Relaxed point defects in InAlB2O6 (R-3)

Each is one defect in a periodic cell, named by the atoms that it adds and removes. Nearby atoms may have rearranged, and its site needn't be the most stable one. Unless it was free, the lattice is the bulk crystal's, which may come from another functional.

O in place of one B atom (Al11B21In11O67, charge +1), relaxed in r2SCAN:
110
Lattice="-2.3235 -1.3415 9.7582 -9.294 2.683 -4.8791 2.3235 -9.3904 -4.8791" pbc="T T T"
Al -6.93 -3.979 -7.396
O -6.971 -6.707 -6.625
O -3.188 -7.804 -6.197
B -2.367 -6.687 -6.212
O -5.425 -3.812 -6.212
O -7.907 -2.879 -6.2
O -5.619 -6.904 -6.142
O -7.48 -5.433 -6.14
In -6.978 -1.372 -4.895
In -4.649 -5.3 -4.817
O 0.57 -9.29 -3.559
O -1.377 -7.916 -3.575
O -3.859 -6.911 -3.567
O 0.798 -6.92 -3.569
O -1.738 -5.272 -3.552
O -8.349 -3.91 -3.568
O -6.175 -2.909 -3.569
O -8.724 -1.259 -3.576
O -4.055 -1.259 -3.567
O -6.01 0.097 -3.594
O -8.504 1.115 -3.561
B -4.647 -8.04 -3.532
B -0.007 -8.037 -3.549
O -6.019 -7.924 -3.546
O -8.504 -6.925 -3.543
O -6.393 -5.276 -3.545
B -6.976 -4.029 -3.534
B -2.305 -4.018 -3.524
O -3.676 -3.883 -3.541
B -9.301 -0.011 -3.549
Al -6.947 1.279 -2.521
Al -6.972 -6.709 -2.425
Al -2.323 -6.711 -2.437
Al -4.641 -2.677 -2.432
B -6.974 -1.349 -1.351
O -2.909 -8.142 -1.318
O -5.441 -6.49 -1.306
O -0.784 -6.533 -1.302
O -7.934 -5.493 -1.307
O -3.269 -5.498 -1.311
B -4.641 -5.369 -1.332
B 0.011 -5.41 -1.337
O -0.55 -4.152 -1.315
O -5.213 -4.116 -1.317
O -7.762 -2.474 -1.324
O -3.112 -2.47 -1.309
O -5.602 -1.459 -1.327
O -0.95 -1.471 -1.311
B -2.323 -1.345 -1.333
O -7.558 -0.098 -1.337
O -2.908 -0.095 -1.309
In -4.642 -8.044 0
In -6.951 -4.031 -0.021
In -2.316 -4.036 -0.007
In -4.668 0.022 -0.018
In -0.06 -8.084 0.066
In -9.243 -0.019 0.054
O -6.394 -7.965 1.318
O -1.778 -7.957 1.344
B -6.958 -6.708 1.337
O -8.332 -6.584 1.323
O -3.71 -6.573 1.336
O -6.171 -5.582 1.313
O -1.536 -5.582 1.326
O -8.699 -3.925 1.286
O -4.065 -3.921 1.318
B -9.286 -2.681 1.33
B -4.662 -2.683 1.321
O -6.03 -2.563 1.31
O -1.377 -2.553 1.312
O -8.489 -1.562 1.331
O -3.879 -1.547 1.284
O -6.396 0.099 1.313
B -2.341 -6.698 1.36
Al -0.002 -5.366 2.441
Al -4.648 -5.347 2.443
Al -6.961 -1.342 2.448
Al -2.392 -1.331 2.36
Al -2.343 -9.395 2.457
B -0.012 -8.045 3.549
B -6.959 -4.019 3.536
B -2.297 -3.993 3.543
O -3.276 -0.113 3.547
B -4.652 0.001 3.535
O -0.812 -9.168 3.575
O -3.323 -8.175 3.571
O -5.258 -6.776 3.583
O -0.589 -6.794 3.564
O -3.106 -5.109 3.567
O -5.588 -4.135 3.568
O -0.927 -4.12 3.575
O -7.55 -2.779 3.558
O -2.854 -2.725 3.564
O -10.082 -1.136 3.57
O -5.432 -1.132 3.561
O -0.85 -1.074 3.614
O -7.918 -0.127 3.568
B -9.289 -0.007 3.55
O -9.871 1.242 3.575
In -2.339 -6.698 4.869
In -4.627 -2.681 4.884
O -1.36 -5.248 6.2
O -3.834 -4.238 6.203
O -1.733 -2.593 6.195
B -6.959 -1.358 6.201
B -2.321 -1.348 6.231
O -3.692 -1.215 6.2
O -6.186 -0.221 6.202
Al -2.313 -4.034 7.327
In -2.326 -1.34 9.753

O in place of one B atom (Al11B21In11O67, charge -1), loosely relaxed in r2SCAN:
110
Lattice="-2.3235 -1.3415 9.7582 -9.294 2.683 -4.8791 2.3235 -9.3904 -4.8791" pbc="T T T"
In -6.973 -6.712 -9.706
Al -6.97 -3.987 -7.339
O -3.062 -7.861 -6.23
O -5.319 -6.824 -6.166
O -6.93 -6.685 -6.178
B -2.302 -6.713 -6.23
O -5.432 -3.782 -6.209
O -7.934 -2.72 -6.234
O -7.621 -5.155 -6.119
In -4.665 -5.341 -4.858
In -6.977 -1.338 -4.877
O -1.368 -7.917 -3.558
O 0.796 -6.917 -3.601
O -1.745 -5.267 -3.566
O -3.696 -3.894 -3.564
O -6.178 -2.894 -3.572
O -4.063 -1.253 -3.57
O -6.007 0.121 -3.581
O 0.572 -9.298 -3.54
B -4.639 -8.038 -3.54
B 0.006 -8.046 -3.532
O -6.006 -7.92 -3.54
O -8.503 -6.93 -3.537
O -3.839 -6.919 -3.547
O -6.392 -5.263 -3.529
B -6.98 -4.021 -3.535
B -2.323 -4.02 -3.546
O -8.347 -3.89 -3.539
O -8.721 -1.253 -3.547
B -9.306 -0.003 -3.531
O -8.503 1.115 -3.545
Al -6.951 1.332 -2.462
Al -6.973 -6.711 -2.443
Al -2.317 -6.701 -2.439
Al -4.646 -2.678 -2.443
B -0.013 -5.337 -1.35
O -7.555 -8.137 -1.303
O -2.903 -8.134 -1.317
O -5.443 -6.484 -1.311
O -0.799 -6.464 -1.321
O -7.921 -5.498 -1.302
O -3.28 -5.486 -1.321
B -4.651 -5.362 -1.342
O -5.224 -4.11 -1.318
O -0.604 -4.091 -1.326
O -7.763 -2.468 -1.305
O -3.116 -2.464 -1.327
O -5.593 -1.473 -1.32
O -0.953 -1.453 -1.31
B -6.967 -1.344 -1.338
B -2.321 -1.339 -1.339
O -7.532 -0.096 -1.323
O -2.902 -0.091 -1.32
In 0.021 -8.078 0.002
In -4.643 -8.049 -0.013
In -6.97 -4.032 -0.004
In -2.332 -4.032 -0.006
In -9.287 0.013 0.007
In -4.641 0.002 -0.001
O -6.386 -7.964 1.268
O -1.735 -7.966 1.306
B -6.969 -6.716 1.341
B -2.318 -6.718 1.327
O -8.336 -6.575 1.328
O -3.691 -6.595 1.301
O -6.174 -5.587 1.32
O -1.534 -5.589 1.309
O -8.717 -3.912 1.299
O -4.089 -3.95 1.292
B -9.302 -2.664 1.327
B -4.657 -2.696 1.328
O -6.028 -2.562 1.313
O -1.383 -2.569 1.257
O -3.864 -1.571 1.299
O -8.505 -1.542 1.314
O -6.386 0.096 1.307
Al -2.311 -9.395 2.435
Al -4.651 -5.384 2.438
Al -0.009 -5.372 2.446
Al -2.336 -1.376 2.431
Al -6.975 -1.332 2.434
O -3.252 -8.175 3.55
B 0.002 -8.064 3.544
B -2.347 -4.063 3.526
B -6.963 -4.01 3.533
O -2.986 -2.847 3.511
B -9.301 0.007 3.545
B -4.652 0.004 3.535
O -0.787 -9.192 3.566
O -5.208 -6.811 3.557
O -0.575 -6.815 3.561
O -3.133 -5.198 3.553
O -0.981 -4.194 3.56
O -5.594 -4.144 3.557
O -7.542 -2.759 3.559
O -0.992 -1.432 3.61
O -10.091 -1.121 3.572
O -5.452 -1.118 3.554
O -7.928 -0.12 3.556
O -3.29 -0.131 3.552
In -2.322 -6.709 4.87
In -4.646 -2.678 4.871
O -1.377 -5.228 6.185
O -3.857 -4.235 6.189
O -1.753 -2.6 6.227
B -2.318 -1.35 6.223
B -6.96 -1.343 6.205
O -3.694 -1.221 6.184
O -6.164 -0.222 6.176
Al -2.329 -4.011 7.323

O in place of one B atom (Al11B21In11O67, charge -3), loosely relaxed in r2SCAN:
110
Lattice="-2.3235 -1.3415 9.7582 -9.294 2.683 -4.8791 2.3235 -9.3904 -4.8791" pbc="T T T"
Al -7.058 -3.965 -7.42
O -3.009 -7.922 -6.219
B -2.286 -6.757 -6.238
O -5.561 -3.719 -6.239
O -7.978 -2.726 -6.24
O -5.855 -6.117 -6.081
O -5.505 -7.5 -5.93
In -6.99 -1.371 -4.911
In 2.259 -9.37 -4.814
In -4.595 -5.273 -4.775
O 0.905 -6.88 -3.871
O -8.345 -3.927 -3.628
O -6.171 -2.898 -3.56
O -8.736 -1.296 -3.6
O -4.052 -1.271 -3.58
B -9.303 -0.034 -3.552
O -5.992 0.088 -3.608
O -8.496 1.07 -3.58
B -4.624 -8.012 -3.523
O -8.486 -6.926 -3.459
O -3.811 -6.897 -3.537
O -1.739 -5.233 -3.541
B -6.983 -4.028 -3.509
B -2.295 -3.987 -3.515
O -3.674 -3.863 -3.513
O -5.984 -7.909 -3.392
O -1.259 -7.841 -3.371
O -6.387 -5.253 -3.433
B 0.227 -8.002 -3.197
Al -6.974 -6.706 -2.373
Al -2.297 -6.692 -2.378
Al -4.636 -2.67 -2.4
Al -6.946 1.206 -2.446
O 1.016 -7.881 -1.923
B -2.303 -1.34 -1.359
O -7.528 -0.274 -1.429
O -2.901 -0.104 -1.393
O -3.004 -8.126 -1.298
O -7.94 -5.5 -1.28
O -3.299 -5.468 -1.298
B -4.661 -5.35 -1.291
B -0.059 -5.314 -1.31
O -5.227 -4.102 -1.277
O -0.61 -4.041 -1.323
O -7.717 -2.593 -1.344
O -3.09 -2.471 -1.31
B -6.917 -1.467 -1.342
O -5.545 -1.512 -1.273
O -0.938 -1.446 -1.334
O -7.565 -8.136 -1.228
O -5.467 -6.46 -1.219
O -0.895 -6.376 -1.197
In -9.25 0.303 -0.157
In 0.159 -8.285 -0.13
In -4.703 -8.054 0.032
In -6.985 -4.092 0.035
In -2.329 -4.033 0.02
In -4.467 0.095 0.119
O -1.713 -7.984 1.24
O -8.522 -1.457 1.236
O -1.825 0.023 1.2
B -2.299 -6.749 1.297
O -3.686 -6.618 1.306
O -8.348 -6.536 1.256
O -1.554 -5.593 1.332
O -4.122 -3.972 1.301
O -8.716 -3.839 1.279
B -4.684 -2.707 1.33
B -9.306 -2.585 1.266
O -6.055 -2.58 1.318
O -1.378 -2.587 1.314
O -3.878 -1.601 1.309
O -6.366 0.122 1.275
O -6.432 -8 1.408
B -7.01 -6.744 1.424
O -6.18 -5.634 1.385
Al -2.283 -9.398 2.385
Al -0.005 -5.399 2.423
Al -7.025 -1.304 2.382
Al -4.65 -5.405 2.462
Al -2.316 -1.329 2.474
O -0.78 -9.207 3.479
O -3.239 -8.192 3.499
B -0.018 -8.07 3.513
O -0.589 -6.821 3.501
O -0.961 -4.162 3.533
B -2.326 -4.057 3.523
B -7.042 -3.995 3.503
O -3 -2.865 3.488
O -7.573 -2.723 3.531
O -5.549 -1.126 3.542
O -3.432 -0.157 3.525
B -4.766 0.01 3.528
O -5.187 -6.847 3.583
O -3.127 -5.197 3.568
O -5.665 -4.183 3.577
O -10.091 -1.126 3.56
O -7.949 -0.115 3.578
B -9.319 0.01 3.562
O -1.17 -1.101 3.778
In -4.65 -2.667 4.82
In -2.337 -6.724 4.852
O -3.668 -1.228 6.129
O -1.385 -5.201 6.159
O -3.849 -4.199 6.178
O -1.707 -2.59 6.229
B -6.945 -1.366 6.189
B -2.288 -1.362 6.211
O -6.16 -0.239 6.15
Al -2.304 -3.994 7.297

O in place of one B atom (Al11B21In11O67, charge -2, atomic moments summing to 0.9 μB), loosely relaxed in r2SCAN:
110
Lattice="-2.3235 -1.3415 9.7582 -9.294 2.683 -4.8791 2.3235 -9.3904 -4.8791" pbc="T T T"
Al -7.077 -4.002 -7.411
O -6.567 -6.431 -6.254
O -3.043 -7.895 -6.201
B -2.3 -6.74 -6.239
O -5.526 -3.844 -6.201
O -7.96 -2.734 -6.21
O -5.268 -6.947 -6.054
In -6.991 -1.345 -4.882
In 2.269 -9.371 -4.81
In -4.626 -5.348 -4.834
O 0.91 -6.9 -3.868
O -6.387 -5.265 -3.558
O -8.337 -3.91 -3.594
O -6.172 -2.892 -3.56
O -4.056 -1.262 -3.574
O -5.996 0.108 -3.583
B -4.61 -8.044 -3.523
O -5.979 -7.923 -3.514
O -8.492 -6.927 -3.545
O -3.804 -6.925 -3.523
O -1.745 -5.25 -3.543
B -6.971 -4.018 -3.545
B -2.317 -4.006 -3.526
O -3.694 -3.884 -3.539
O -8.712 -1.263 -3.548
B -9.295 -0.007 -3.52
O -8.485 1.105 -3.54
O -1.259 -7.87 -3.361
B 0.216 -8.01 -3.18
Al -6.932 1.286 -2.461
Al -6.972 -6.718 -2.442
Al -2.288 -6.699 -2.382
Al -9.291 -2.696 -2.436
Al -4.65 -2.659 -2.41
O 0.94 -7.86 -1.879
O -2.903 -0.093 -1.364
O -2.936 -8.155 -1.283
O -7.56 -8.131 -1.285
O -5.457 -6.479 -1.303
O -7.912 -5.494 -1.324
O -3.307 -5.475 -1.304
B -4.669 -5.354 -1.328
B -0.043 -5.303 -1.295
O -5.245 -4.105 -1.312
O -0.59 -4.035 -1.307
O -7.736 -2.479 -1.313
O -3.108 -2.464 -1.312
O -5.558 -1.454 -1.282
B -6.927 -1.353 -1.317
O -0.948 -1.442 -1.323
B -2.313 -1.336 -1.348
O -7.519 -0.119 -1.331
O -0.909 -6.346 -1.171
In 0.045 -8.135 -0.072
In -4.657 -8.05 -0.003
In -6.989 -4.042 0.005
In -2.323 -4.034 0.007
In -9.296 0.085 -0.045
In -4.478 0.098 0.12
O -1.797 0.019 1.235
O -6.383 -7.974 1.306
O -1.724 -7.965 1.274
B -6.967 -6.721 1.333
B -2.308 -6.723 1.322
O -8.32 -6.559 1.284
O -3.686 -6.599 1.304
O -6.165 -5.599 1.318
O -4.094 -3.958 1.306
O -8.709 -3.885 1.313
B -4.663 -2.7 1.337
B -9.307 -2.641 1.318
O -6.036 -2.579 1.324
O -1.369 -2.591 1.289
O -3.858 -1.592 1.327
O -8.513 -1.513 1.291
O -6.355 0.095 1.312
O -1.545 -5.58 1.351
Al -2.294 -9.397 2.408
Al -4.654 -5.393 2.441
Al -6.994 -1.343 2.418
Al -2.272 -1.349 2.464
O -0.758 -9.204 3.474
O -3.256 -8.186 3.512
B 0.005 -8.067 3.504
O -0.561 -6.815 3.522
B -7.034 -4.065 3.529
B -2.337 -4.071 3.535
O -2.976 -2.859 3.519
O -7.584 -2.8 3.548
O -5.208 -6.832 3.559
O -3.138 -5.202 3.568
O -5.66 -4.201 3.567
O -0.972 -4.2 3.565
O -10.091 -1.114 3.572
O -5.512 -1.147 3.561
O -3.358 -0.205 3.581
O -7.937 -0.126 3.561
B -9.309 0.015 3.552
B -4.7 -0.027 3.551
O -0.987 -1.299 3.685
In -4.653 -2.691 4.843
In -2.33 -6.737 4.863
O -1.381 -5.218 6.188
O -3.862 -4.217 6.188
O -1.737 -2.592 6.234
B -6.947 -1.353 6.204
B -2.312 -1.349 6.207
O -3.687 -1.227 6.156
O -6.163 -0.227 6.169
Al -2.322 -3.997 7.319

O in place of one In atom (Al11B22In10O67, charge +1, atomic moments summing to 3.5 μB), loosely relaxed in r2SCAN:
110
Lattice="-2.3235 -1.3415 9.7582 -9.294 2.683 -4.8791 2.3235 -9.3904 -4.8791" pbc="T T T"
Al -6.945 -3.992 -7.289
O -3.112 -7.832 -6.19
O -5.612 -6.829 -6.181
B -6.98 -6.703 -6.231
B -2.319 -6.706 -6.219
O -7.579 -5.46 -6.231
O -7.931 -2.795 -6.194
O -5.448 -3.778 -6.141
In -4.642 -5.367 -4.891
In -6.986 -1.332 -4.868
O 1.847 -9.362 -4.177
O 0.61 -9.281 -3.618
O -6.002 -7.912 -3.594
O -1.333 -7.946 -3.575
B 0.006 -7.926 -3.593
O -8.512 -6.92 -3.574
O -3.833 -6.924 -3.573
O 0.82 -6.875 -3.587
O -6.397 -5.267 -3.592
O -1.747 -5.294 -3.573
B -6.979 -4.02 -3.55
B -2.327 -4.042 -3.551
O -8.351 -3.905 -3.565
O -3.697 -3.91 -3.557
O -6.191 -2.892 -3.557
O -8.753 -1.263 -3.589
B -4.636 -8.042 -3.548
O -4.077 -1.254 -3.542
O -6.032 0.115 -3.543
O -8.488 1.053 -3.477
Al -6.965 -6.686 -2.495
Al -4.664 -2.701 -2.451
Al -2.335 -6.701 -2.429
Al -6.975 1.355 -2.423
O -1.025 -1.539 -1.412
O -2.895 -8.146 -1.327
O -5.439 -6.508 -1.346
O -0.792 -6.492 -1.334
O -7.896 -5.508 -1.33
O -3.283 -5.493 -1.311
B -9.252 -5.373 -1.337
B -4.655 -5.373 -1.345
B -0.007 -5.359 -1.346
O -5.235 -4.125 -1.322
O -0.602 -4.115 -1.337
O -7.77 -2.48 -1.316
O -3.14 -2.456 -1.277
O -5.601 -1.486 -1.312
B -6.974 -1.356 -1.33
B -2.359 -1.315 -1.342
O -7.533 -0.101 -1.285
O -2.906 -0.064 -1.301
In -4.658 -8.039 0.005
In -0.009 -8.05 -0.01
In -6.971 -4.039 0.014
In -2.325 -4.032 0.007
In -9.285 0.008 -0.003
In -4.675 -0.017 -0.008
O -6.41 -7.97 1.306
O -1.767 -7.963 1.276
B -6.979 -6.72 1.333
B -2.332 -6.71 1.324
O -3.701 -6.579 1.306
O -6.154 -5.597 1.286
O -1.533 -5.589 1.319
O -8.694 -3.905 1.341
O -4.064 -3.925 1.325
B -9.281 -2.665 1.342
B -4.642 -2.677 1.342
B -0.035 -2.688 1.345
O -1.405 -2.55 1.333
O -6.01 -2.547 1.311
O -8.498 -1.533 1.328
O -3.84 -1.547 1.337
O -6.381 0.097 1.332
O -8.308 -6.483 1.415
Al -2.345 -9.396 2.395
Al -4.659 -5.366 2.432
Al 0 -5.368 2.43
Al -6.963 -1.341 2.435
Al -2.358 -1.446 2.528
O -0.825 -9.101 3.473
O -3.12 -5.167 3.544
O -0.809 -1.124 3.549
O -3.267 -0.134 3.528
B -9.324 -0.037 3.547
B -4.645 -0.004 3.528
O -9.8 1.236 3.477
O -3.266 -8.165 3.553
O -5.225 -6.801 3.552
O -0.556 -6.806 3.6
O -0.955 -4.16 3.566
O -5.601 -4.141 3.559
B -2.325 -4.05 3.554
B -6.971 -4.005 3.56
O -7.546 -2.752 3.579
O -2.915 -2.807 3.614
O -10.122 -1.14 3.559
O -5.44 -1.127 3.57
O -7.942 -0.133 3.609
In -2.33 -6.673 4.86
In -4.675 -2.694 4.9
O -1.361 -5.235 6.182
O -3.848 -4.268 6.156
O -1.738 -2.584 6.202
B -6.987 -1.347 6.226
B -2.33 -1.341 6.221
O -3.702 -1.227 6.19
O -6.192 -0.222 6.19
Al -2.317 -4.039 7.277

O in place of one In atom (Al11B22In10O67, charge -1, atomic moments summing to 1.8 μB), loosely relaxed in r2SCAN:
110
Lattice="-2.3235 -1.3415 9.7582 -9.294 2.683 -4.8791 2.3235 -9.3904 -4.8791" pbc="T T T"
Al -6.939 -3.996 -7.284
O -3.132 -7.822 -6.179
O -5.622 -6.829 -6.172
B -6.987 -6.704 -6.232
B -2.34 -6.694 -6.211
O -7.585 -5.463 -6.226
O -7.918 -2.81 -6.182
O -5.439 -3.788 -6.134
In -4.663 -5.379 -4.864
In -6.981 -1.306 -4.874
O 1.84 -9.347 -4.282
O 0.628 -9.271 -3.666
B -4.621 -8.053 -3.554
O -1.321 -7.951 -3.581
O -5.98 -7.913 -3.611
B 0.019 -7.924 -3.613
O -8.494 -6.931 -3.598
O -3.818 -6.931 -3.566
O 0.823 -6.867 -3.575
O -6.408 -5.275 -3.563
O -1.738 -5.303 -3.575
B -2.323 -4.051 -3.559
O -8.353 -3.898 -3.569
O -3.697 -3.92 -3.561
O -6.19 -2.895 -3.555
O -8.749 -1.263 -3.58
O -4.083 -1.257 -3.55
B -6.981 -4.024 -3.538
B -9.314 0.004 -3.527
O -6.024 0.121 -3.529
O -8.484 1.06 -3.459
Al -6.996 -6.736 -2.411
Al -2.322 -6.706 -2.426
Al -4.658 -2.698 -2.432
Al -6.985 1.358 -2.425
O -1.002 -1.532 -1.426
B -2.315 -1.356 -1.358
O -2.885 -8.152 -1.333
O -5.422 -6.493 -1.328
O -0.782 -6.512 -1.33
O -7.933 -5.483 -1.323
O -3.266 -5.487 -1.317
B -4.641 -5.368 -1.337
B 0.005 -5.378 -1.339
O -5.232 -4.125 -1.315
O -0.58 -4.139 -1.327
O -7.778 -2.47 -1.316
O -3.17 -2.469 -1.298
O -5.616 -1.48 -1.315
B -6.986 -1.348 -1.325
O -7.547 -0.096 -1.277
O -2.919 -0.099 -1.307
In -4.682 -8.065 -0.01
In -0.01 -8.065 0.014
In -6.993 -4.05 -0.003
In -2.319 -3.995 -0.022
In -9.297 0.016 0.02
In -4.655 -0.028 -0.034
O -6.408 -7.962 1.329
O -1.773 -7.945 1.266
B -6.994 -6.717 1.342
B -2.343 -6.699 1.307
O -3.716 -6.582 1.299
O -6.167 -5.589 1.29
O -1.547 -5.573 1.301
O -4.062 -3.927 1.317
B -4.645 -2.682 1.337
O -6.013 -2.555 1.31
O -1.397 -2.547 1.339
O -3.838 -1.554 1.331
O -8.493 -1.539 1.323
O -6.36 0.087 1.321
O -8.318 -6.494 1.437
O -8.701 -3.903 1.355
B -9.29 -2.661 1.355
Al -4.665 -5.367 2.421
Al -0.011 -5.373 2.439
Al -2.308 -9.393 2.456
Al -2.358 -1.452 2.519
Al -6.964 -1.337 2.455
O -9.815 1.246 3.448
O -0.85 -9.114 3.468
B -0.024 -8.071 3.535
O -3.123 -5.166 3.536
B -2.332 -4.047 3.547
O -0.815 -1.124 3.536
O -3.254 -0.13 3.506
B -9.307 0.03 3.533
B -4.634 -0.009 3.522
O -3.298 -8.157 3.571
O -5.249 -6.788 3.561
O -0.563 -6.768 3.581
O -5.592 -4.143 3.562
O -0.964 -4.146 3.566
B -6.962 -4.015 3.568
O -7.538 -2.767 3.58
O -2.927 -2.807 3.597
O -10.078 -1.135 3.56
O -5.417 -1.137 3.569
O -7.904 -0.159 3.591
In -2.308 -6.67 4.843
In -4.663 -2.69 4.919
O -3.851 -4.281 6.144
O -1.366 -5.229 6.198
O -1.76 -2.596 6.163
B -6.977 -1.341 6.236
B -2.328 -1.342 6.237
O -3.701 -1.204 6.166
O -6.184 -0.219 6.207
Al -2.325 -3.993 7.345

O in place of one In atom (Al11B22In10O67, charge -3), loosely relaxed in r2SCAN:
110
Lattice="-2.3235 -1.3415 9.7582 -9.294 2.683 -4.8791 2.3235 -9.3904 -4.8791" pbc="T T T"
Al -6.961 -4.055 -7.319
O -3.114 -7.834 -6.193
B -6.96 -6.717 -6.179
B -2.33 -6.707 -6.228
O -7.909 -2.817 -6.182
O -5.591 -6.851 -6.14
O -7.512 -5.452 -6.089
O -5.429 -3.786 -6.12
In -4.658 -5.377 -4.867
In -6.992 -1.309 -4.87
B 0.028 -8.049 -3.65
B -4.6 -8.057 -3.553
O -5.961 -7.921 -3.584
O -8.462 -6.936 -3.581
O -3.823 -6.917 -3.56
O 0.804 -6.882 -3.562
O -1.732 -5.294 -3.576
B -2.315 -4.05 -3.575
O -8.339 -3.904 -3.554
O -3.69 -3.918 -3.565
O -8.741 -1.27 -3.582
O -4.092 -1.278 -3.631
O -1.381 -7.908 -3.539
O -6.382 -5.27 -3.528
B -6.968 -4.026 -3.522
O -6.183 -2.894 -3.546
B -9.268 0.042 -3.505
O -6.004 0.114 -3.541
O -8.466 1.081 -3.414
O 0.676 -9.258 -3.07
Al -6.981 -6.734 -2.401
Al -2.301 -6.722 -2.434
Al -9.284 -2.677 -2.44
Al -4.645 -2.689 -2.436
Al -6.994 1.348 -2.446
O -2.979 -0.133 -1.594
O -0.994 -1.528 -1.507
B -2.298 -1.347 -1.46
O -2.921 -8.148 -1.317
O -5.407 -6.474 -1.32
O -0.777 -6.509 -1.305
O -7.916 -5.482 -1.321
O -3.243 -5.473 -1.311
B -4.615 -5.353 -1.331
B 0.016 -5.384 -1.34
O -5.212 -4.113 -1.308
O -0.565 -4.138 -1.343
O -7.736 -2.474 -1.305
O -3.152 -2.464 -1.311
O -5.569 -1.468 -1.305
B -6.94 -1.349 -1.303
O -7.514 -0.11 -1.254
O -10.087 1.547 -1.209
In 0.006 -8.071 0.017
In -4.707 -8.046 -0.015
In -6.986 -4.07 0.008
In -2.279 -3.954 -0.011
In -9.255 0.003 0.028
In -4.518 0.007 -0.027
O -1.925 0.223 0.347
O -1.777 -7.925 1.219
O -6.38 -7.95 1.347
B -2.337 -6.68 1.289
O -3.708 -6.568 1.299
O -6.148 -5.584 1.298
O -1.538 -5.558 1.302
O -8.7 -3.915 1.349
O -4.049 -3.923 1.317
B -4.635 -2.677 1.343
O -6.006 -2.56 1.308
O -8.481 -1.554 1.32
O -6.34 0.087 1.307
B -7.011 -6.707 1.367
B -9.285 -2.676 1.351
O -1.37 -2.542 1.361
O -3.834 -1.556 1.359
O -8.314 -6.533 1.471
Al -2.289 -9.388 2.376
Al -4.651 -5.368 2.42
Al -6.956 -1.333 2.44
Al -2.321 -1.407 2.544
O -0.82 -9.093 3.337
O -3.286 -8.178 3.531
B -0.014 -8.068 3.496
O -3.101 -5.18 3.544
B -9.303 0.028 3.532
O -9.793 1.25 3.458
O -5.228 -6.794 3.566
O -0.541 -6.755 3.579
O -0.94 -4.151 3.572
O -5.585 -4.141 3.554
B -2.309 -4.059 3.55
B -6.961 -4.016 3.563
O -7.542 -2.771 3.558
O -2.903 -2.817 3.589
O -10.075 -1.135 3.551
O -5.442 -1.143 3.555
O -7.904 -0.169 3.583
O -3.307 -0.156 3.64
B -4.665 -0.005 3.563
In -2.283 -6.739 4.857
In -4.64 -2.686 4.889
O -3.846 -4.28 6.109
O -3.662 -1.204 6.109
O -6.173 -0.221 6.117
O -1.359 -5.234 6.191
O -1.73 -2.604 6.158
B -6.96 -1.349 6.188
B -2.296 -1.347 6.227
Al -2.314 -3.999 7.322

O in place of one In atom (Al11B22In10O67, charge +2, atomic moments summing to 2.6 μB), loosely relaxed in r2SCAN:
110
Lattice="-2.3235 -1.3415 9.7582 -9.294 2.683 -4.8791 2.3235 -9.3904 -4.8791" pbc="T T T"
O -7.142 -6.426 -9.047
Al -6.994 -3.931 -7.228
O -3.111 -7.838 -6.181
O -5.615 -6.817 -6.205
B -6.986 -6.698 -6.218
B -2.324 -6.707 -6.22
O -7.586 -5.451 -6.223
O -5.463 -3.801 -6.168
O -7.949 -2.771 -6.151
In -4.641 -5.368 -4.869
In -6.971 -1.325 -4.861
O 0.893 -9.149 -3.665
B -4.624 -8.052 -3.554
O -1.239 -7.993 -3.594
O -5.991 -7.909 -3.606
B 0.091 -7.888 -3.64
O -8.515 -6.919 -3.576
O -3.811 -6.94 -3.583
O 0.837 -6.791 -3.569
O -6.406 -5.27 -3.587
O -1.747 -5.306 -3.579
B -2.325 -4.052 -3.55
O -8.361 -3.907 -3.554
O -3.695 -3.911 -3.554
O -6.197 -2.895 -3.557
O -8.784 -1.267 -3.605
B -6.987 -4.02 -3.544
O -4.077 -1.257 -3.532
O -6.032 0.098 -3.521
O -8.457 0.994 -3.487
Al -6.967 -6.698 -2.495
Al -2.316 -6.71 -2.437
Al -4.666 -2.702 -2.444
Al -6.957 1.322 -2.381
O -0.996 -1.513 -1.391
O -2.878 -8.156 -1.349
O -5.439 -6.52 -1.339
O -0.795 -6.49 -1.329
O -7.904 -5.514 -1.312
O -3.283 -5.508 -1.321
B -9.256 -5.363 -1.342
B -4.653 -5.385 -1.349
B -0.028 -5.347 -1.326
O -5.23 -4.135 -1.317
O -0.624 -4.108 -1.326
O -7.781 -2.474 -1.324
O -3.138 -2.443 -1.274
O -5.604 -1.49 -1.303
B -6.976 -1.357 -1.321
B -2.339 -1.313 -1.337
O -7.54 -0.103 -1.273
O -2.894 -0.065 -1.293
In -4.636 -8.059 -0.013
In -0.03 -8.04 0.003
In -6.97 -4.002 -0.006
In -2.357 -4.035 -0.001
In -9.292 -0.01 0.013
In -4.663 -0.027 -0.008
O -6.459 -8.025 1.281
O -1.796 -7.95 1.266
B -7.019 -6.805 1.291
B -2.366 -6.699 1.315
O -3.743 -6.575 1.29
O -6.29 -5.645 1.292
O -1.56 -5.581 1.315
O -4.095 -3.939 1.316
B -4.642 -2.676 1.347
B -0.069 -2.703 1.336
O -6.009 -2.545 1.311
O -1.418 -2.519 1.323
O -8.494 -1.543 1.331
O -3.829 -1.548 1.345
O -6.373 0.086 1.331
O -8.434 -6.565 1.359
O -8.686 -3.915 1.355
B -9.28 -2.672 1.351
Al -2.35 -9.388 2.397
Al -4.682 -5.377 2.433
Al -0.019 -5.376 2.435
Al -6.96 -1.35 2.438
Al -2.363 -1.464 2.56
O -0.838 -9.084 3.474
O -5.25 -6.81 3.536
O -3.135 -5.173 3.53
O -5.62 -4.165 3.547
B -2.338 -4.06 3.55
B -6.986 -4.018 3.549
O -0.802 -1.126 3.547
O -3.252 -0.138 3.524
B -9.322 -0.039 3.542
B -4.633 -0.016 3.519
O -9.809 1.235 3.478
O -3.273 -8.151 3.554
O -0.549 -6.795 3.605
O -0.966 -4.156 3.559
O -7.551 -2.763 3.585
O -2.925 -2.818 3.627
O -10.118 -1.14 3.565
O -5.435 -1.132 3.571
O -7.944 -0.148 3.611
In -2.343 -6.639 4.849
In -4.69 -2.708 4.901
O -1.359 -5.233 6.191
O -3.849 -4.276 6.152
O -1.741 -2.582 6.201
B -6.985 -1.352 6.237
B -2.336 -1.34 6.226
O -3.708 -1.225 6.19
O -6.199 -0.222 6.194
Al -2.327 -4.031 7.286
